Relaxed point defects in Ag2AlBSe4 (I-4)

Each is one defect in a periodic cell, named by the atoms that it adds and removes. Nearby atoms may have rearranged, and its site needn't be the most stable one. Unless it was free, the lattice is the bulk crystal's, which may come from another functional.

Al in place of one Se atom (Ag12Al7B6Se23, charge -2, atomic moments summing to 0.5 μB), loosely relaxed in r2SCAN:
48
Lattice="-8.8052 2.9351 -5.0707 -2.9351 8.8052 5.0707 2.9351 8.8052 -5.0707" pbc="T T T"
Ag -6.439 8.93 -7.289
Se -4.216 10.534 -6.575
Ag -6.254 14.973 -6.602
Se -7.642 6.817 -6.274
Se -7.538 12.659 -6.339
Ag -2.738 9.061 -5.056
Ag -2.833 14.494 -5.107
Ag -8.693 14.804 -5.051
Al -5.911 17.144 -5.073
Al -5.87 5.777 -5
Ag -8.746 8.906 -5.031
Al -5.554 11.802 -5.041
Al -5.226 14.253 -4.222
Se -4.667 7.564 -3.906
Se 1.086 7.546 -3.836
Se -6.839 10.165 -3.771
Se -6.99 4.268 -3.531
Se -1.089 10.259 -3.535
Ag -3.511 12.39 -3.327
Se -7.391 16.295 -3.252
Ag -3.048 5.871 -2.658
B -5.665 8.901 -2.655
Ag -3.105 17.464 -2.652
B -5.827 2.822 -2.633
B -0.038 8.763 -2.582
Ag -8.788 11.626 -2.505
B -6.149 14.858 -2.449
Se -4.281 10.091 -1.629
Se -1.341 1.632 -1.453
Se -4.425 3.917 -1.455
Se -1.351 7.589 -1.466
Se -1.41 13.513 -1.533
Se -6.844 7.762 -1.432
Se -10.402 9.786 -1.33
Se -7.203 13.493 -1.308
Se -4.663 15.808 -1.24
Al -2.877 8.851 -0.101
Ag -5.783 11.559 -0.061
Al -2.959 14.635 -0.055
Al -2.826 2.855 0.009
Ag -11.539 11.764 -0.02
Se -7.735 10.315 1.177
Se -3.997 7.199 1.291
Se -1.743 10.409 1.348
Se -1.715 4.519 1.411
Se -4.04 12.988 1.367
B -2.923 5.856 2.487
B -2.959 11.629 2.528

Al in place of one Ag atom (Ag11Al7B6Se24, charge +2), relaxed in r2SCAN:
48
Lattice="-8.8052 2.9351 -5.0707 -2.9351 8.8052 5.0707 2.9351 8.8052 -5.0707" pbc="T T T"
Ag -5.854 8.784 -7.592
B -2.958 11.632 -7.586
Se -7.488 7.006 -6.448
Se -4.251 10.57 -6.399
Se -7.462 12.907 -6.447
Al -5.872 5.871 -5.132
Al -5.868 11.751 -5.057
Ag -8.787 14.705 -5.079
Ag -2.978 8.742 -4.998
Al -0.051 11.779 -5.025
Al -5.865 17.617 -4.999
Se -7.087 4.137 -3.779
Se 1.229 7.572 -3.796
Se -4.815 7.436 -3.66
Se -6.999 10.109 -3.714
Se -1.134 10.12 -3.711
Se -4.744 13.385 -3.709
Se -6.995 15.974 -3.682
B 0.042 8.9 -2.553
Ag -8.746 11.74 -2.553
Ag -3.014 11.705 -2.551
B -0.103 14.71 -2.578
Ag -8.833 5.923 -2.535
Ag -2.92 5.88 -2.55
B -5.911 8.797 -2.537
B -5.863 14.662 -2.526
Ag -2.966 17.571 -2.512
Se -1.241 7.689 -1.455
Se -4.586 4.049 -1.415
Se -7.254 7.707 -1.383
Se -4.584 9.9 -1.365
Se -7.16 13.531 -1.351
Se -1.32 13.515 -1.432
Se -1.228 1.741 -1.296
Se -10.526 10.026 -1.299
Se -4.57 15.785 -1.322
Al -2.895 8.798 -0.076
Al -2.915 14.613 -0.06
Ag -5.891 5.889 -0.033
Ag 0.006 5.902 -0.018
Ag -5.807 11.754 0.019
Se -4.084 7.217 1.318
Se -1.753 10.396 1.337
Se -1.825 4.642 1.359
Se -7.646 10.43 1.389
Se -3.999 13.021 1.416
B -2.824 11.701 2.507
Al -2.941 8.806 5.054

Al in place of one Ag atom (Ag11Al7B6Se24, charge +1, atomic moments summing to 0.5 μB), loosely relaxed in r2SCAN:
48
Lattice="-8.8052 2.9351 -5.0707 -2.9351 8.8052 5.0707 2.9351 8.8052 -5.0707" pbc="T T T"
Ag -5.864 8.799 -7.64
B -2.997 11.673 -7.646
Se -7.498 7.029 -6.461
Se -4.277 10.591 -6.447
Se -7.482 12.908 -6.433
Al -5.91 5.851 -5.115
Ag -2.947 8.798 -5.053
Al -5.878 11.742 -5.059
Al -0.118 11.855 -5.067
Ag -8.825 14.656 -5.007
Ag -2.898 14.695 -5
Al -5.783 17.516 -5.02
Se -7.134 4.1 -3.855
Se 1.225 7.617 -3.787
Se -4.779 7.456 -3.725
Se -6.992 10.104 -3.69
Se -1.138 10.148 -3.716
Se -4.74 13.354 -3.684
Se -6.977 15.944 -3.675
Ag -8.806 5.871 -2.587
Ag -2.923 5.883 -2.567
B 0.033 8.887 -2.56
B -5.873 8.77 -2.548
Ag -8.786 11.723 -2.501
Ag -2.97 11.725 -2.509
B -5.862 14.647 -2.513
B 0.005 14.67 -2.52
Ag -2.898 17.626 -2.441
Se -4.662 4.093 -1.452
Se -7.161 7.615 -1.396
Se -1.266 7.703 -1.428
Se -4.575 9.887 -1.357
Se -1.28 13.535 -1.363
Se -1.35 1.936 -1.295
Se -10.362 9.858 -1.291
Se -7.172 13.532 -1.341
Se -4.558 15.789 -1.342
Ag -0.003 5.908 -0.002
Al -2.912 8.79 -0.021
Ag -5.848 11.72 0.02
Al -2.891 14.685 -0.032
Se -1.824 4.6 1.357
Se -4.03 7.21 1.423
Se -7.661 10.396 1.396
Se -1.82 10.402 1.417
Se -4.025 13.069 1.354
B -2.922 11.771 2.523
Al -2.988 8.767 4.77

B in place of one Se atom (Ag12Al6B7Se23, charge +1), loosely relaxed in r2SCAN:
48
Lattice="-8.8052 2.9351 -5.0707 -2.9351 8.8052 5.0707 2.9351 8.8052 -5.0707" pbc="T T T"
Ag -5.812 8.732 -7.669
Ag -5.858 14.652 -7.496
Se -4.221 10.579 -6.472
Se -7.466 6.989 -6.43
Se -7.479 12.861 -6.326
Al -5.825 5.85 -5.078
Ag -8.769 8.823 -5.054
Ag -8.782 2.971 -5.043
Ag -2.852 8.88 -4.999
Al 0.032 11.712 -5.043
Al -5.695 11.823 -5.013
Ag -3.314 14.326 -4.822
Se -6.911 15.87 -3.796
Se -6.964 4.249 -3.682
Se -4.679 7.473 -3.699
Se 1.155 7.498 -3.683
Se -6.904 10.123 -3.718
Se -1.097 10.177 -3.582
B -5.013 13.489 -3.564
Ag -3.311 12.148 -2.947
B -5.792 8.807 -2.56
Ag -8.818 11.682 -2.555
B -5.851 2.911 -2.543
Ag -2.927 5.831 -2.457
B 0.042 8.799 -2.499
B -5.776 14.586 -2.54
Se -4.456 10.031 -1.51
Se -1.421 13.533 -1.503
Se -1.307 1.806 -1.38
Se -1.286 7.678 -1.357
Se -10.501 9.898 -1.377
Se -7.157 13.492 -1.396
Se -4.567 15.817 -1.362
Se -4.605 4.054 -1.29
Se -7.073 7.67 -1.301
Al -8.797 8.799 -0.042
Al -2.922 8.846 -0.033
Ag -5.831 11.686 -0.008
Ag -0.084 11.837 -0.046
Al -2.951 14.706 0.012
Se -4.105 7.125 1.224
Se -1.773 4.553 1.372
Se -7.67 10.415 1.359
Se -1.803 10.435 1.38
Se -4.063 13.047 1.38
B -2.969 5.86 2.442
Ag -5.824 8.771 2.503
B -2.93 11.742 2.543

B in place of one Se atom (Ag12Al6B7Se23, charge -1), relaxed in r2SCAN:
48
Lattice="-8.8052 2.9351 -5.0707 -2.9351 8.8052 5.0707 2.9351 8.8052 -5.0707" pbc="T T T"
Ag -5.791 8.786 -7.623
B -2.935 11.738 -7.573
Ag -5.828 14.693 -7.435
Se -7.465 6.979 -6.454
Se -4.296 10.674 -6.423
Se -7.513 12.848 -6.4
Ag -8.776 2.952 -5.071
Al -5.842 5.848 -5.066
Ag -2.914 8.89 -5.096
Al -5.827 11.905 -4.896
Ag -3.252 14.298 -4.637
Se -6.931 15.911 -3.759
Se -6.988 4.261 -3.669
Se -4.715 7.489 -3.713
Se 1.143 7.505 -3.705
Se -6.968 10.058 -3.71
Se -1.134 10.172 -3.662
B -5.049 13.445 -3.657
Ag -3.29 12.122 -3.001
B 0.013 8.83 -2.56
B -5.797 14.534 -2.623
Ag -2.913 5.844 -2.546
B -5.824 8.8 -2.54
Ag -8.75 11.71 -2.51
Ag -2.906 17.472 -2.536
Se -4.469 10.026 -1.499
Se -1.312 1.803 -1.407
Se -1.297 7.69 -1.401
Se -10.411 9.912 -1.378
Se -7.173 13.521 -1.357
Se -1.323 13.57 -1.437
Se -4.559 4.093 -1.343
Se -4.609 15.779 -1.328
Se -7.02 7.642 -1.22
Al -2.915 8.843 -0.053
Ag -0.031 11.791 -0.052
Al -2.924 2.93 -0.009
Ag 0.007 5.861 -0.026
Al -8.77 8.777 -0.003
Ag -5.862 11.68 0.022
Al -2.918 14.712 -0.036
Se -4.034 7.127 1.235
Se -4.018 13.041 1.332
Se -1.761 4.532 1.384
Se -7.681 10.407 1.414
Se -1.785 10.415 1.368
B -2.913 5.871 2.49
B -2.915 11.73 2.509

B in place of one Se atom (Ag12Al6B7Se23, charge -3), loosely relaxed in r2SCAN:
48
Lattice="-8.8052 2.9351 -5.0707 -2.9351 8.8052 5.0707 2.9351 8.8052 -5.0707" pbc="T T T"
Ag -5.893 8.916 -7.619
B -2.928 11.732 -7.573
Se -7.512 6.958 -6.487
Se -7.518 12.699 -6.495
Se -4.238 10.645 -6.402
Ag -5.072 14.212 -6.178
Ag -8.609 14.692 -5.282
Al -5.906 5.819 -5.071
Ag -2.909 8.811 -5.102
Ag -8.739 2.974 -5.009
Al 0.059 11.709 -5.009
Al -5.74 11.956 -4.882
Ag -2.92 14.078 -4.429
B -5.046 13.641 -3.909
Se 1.084 7.461 -3.792
Se -6.984 10.077 -3.814
Se -4.799 7.503 -3.747
Se -1.158 10.125 -3.676
Se -7.051 16.137 -3.732
Se -7.031 4.308 -3.548
B -5.768 14.68 -2.853
Ag -3.92 12.076 -2.795
Ag -3.035 5.857 -2.582
B -0.048 8.766 -2.616
B -5.899 8.865 -2.576
Ag -8.694 11.785 -2.624
Ag -2.946 17.541 -2.589
Se -1.351 7.597 -1.453
Se -4.478 9.942 -1.453
Se -1.3 13.547 -1.457
Se -1.299 1.774 -1.421
Se -10.412 10.011 -1.448
Se -7.228 13.637 -1.425
Se -4.604 15.794 -1.422
Se -4.484 4.03 -1.33
Se -7.023 7.827 -1.217
Al -2.905 8.786 -0.068
Al -8.817 8.874 -0.058
Ag -5.897 11.786 -0.139
Al -2.944 14.662 -0.129
Ag -0.056 5.801 0.001
Se -4.028 7.126 1.266
Se -1.785 10.462 1.25
Se -4.06 13.047 1.306
Se -7.678 10.481 1.351
Se -1.709 4.469 1.5
B -2.898 5.863 2.48
B -2.934 11.714 2.46

B in place of one Se atom (Ag12Al6B7Se23, charge -2, atomic moments summing to 0.6 μB), loosely relaxed in r2SCAN:
48
Lattice="-8.8052 2.9351 -5.0707 -2.9351 8.8052 5.0707 2.9351 8.8052 -5.0707" pbc="T T T"
Ag -5.896 8.884 -7.665
Se -7.495 6.977 -6.488
Se -7.541 12.716 -6.463
Se -4.237 10.628 -6.447
Ag -5.188 14.244 -6.223
Ag -8.69 14.694 -5.243
Al -5.872 5.84 -5.1
Ag -2.89 8.827 -5.102
Ag -8.744 3.007 -5.004
Al 0.057 11.734 -5.008
Al -5.743 11.912 -4.963
Ag -2.947 14.058 -4.465
B -5.068 13.57 -3.851
Se 1.087 7.491 -3.789
Se -6.946 10.098 -3.774
Se -7.028 16.092 -3.754
Se -4.767 7.496 -3.744
Se -1.165 10.154 -3.664
Se -6.999 4.323 -3.576
Ag -3.733 12.062 -2.833
B -5.829 14.628 -2.782
Ag -2.987 5.848 -2.58
B -5.867 8.837 -2.567
B -0.053 8.781 -2.617
Ag -8.76 11.741 -2.621
Ag -2.941 17.558 -2.573
B -5.855 2.936 -2.525
Se -4.482 9.966 -1.47
Se -7.206 13.583 -1.472
Se -1.319 13.551 -1.454
Se -1.302 1.799 -1.409
Se -1.344 7.617 -1.437
Se -10.44 10.002 -1.422
Se -4.613 15.79 -1.426
Se -4.501 4.049 -1.338
Se -7.012 7.794 -1.188
Al -2.917 8.797 -0.067
Al -8.818 8.871 -0.057
Ag -5.877 11.779 -0.109
Al -2.947 14.685 -0.118
Ag -0.032 5.827 0.019
Se -4.05 7.134 1.265
Se -7.675 10.478 1.345
Se -1.798 10.451 1.275
Se -4.05 13.054 1.306
Se -1.716 4.493 1.499
B -2.916 5.866 2.479
B -2.934 11.726 2.472
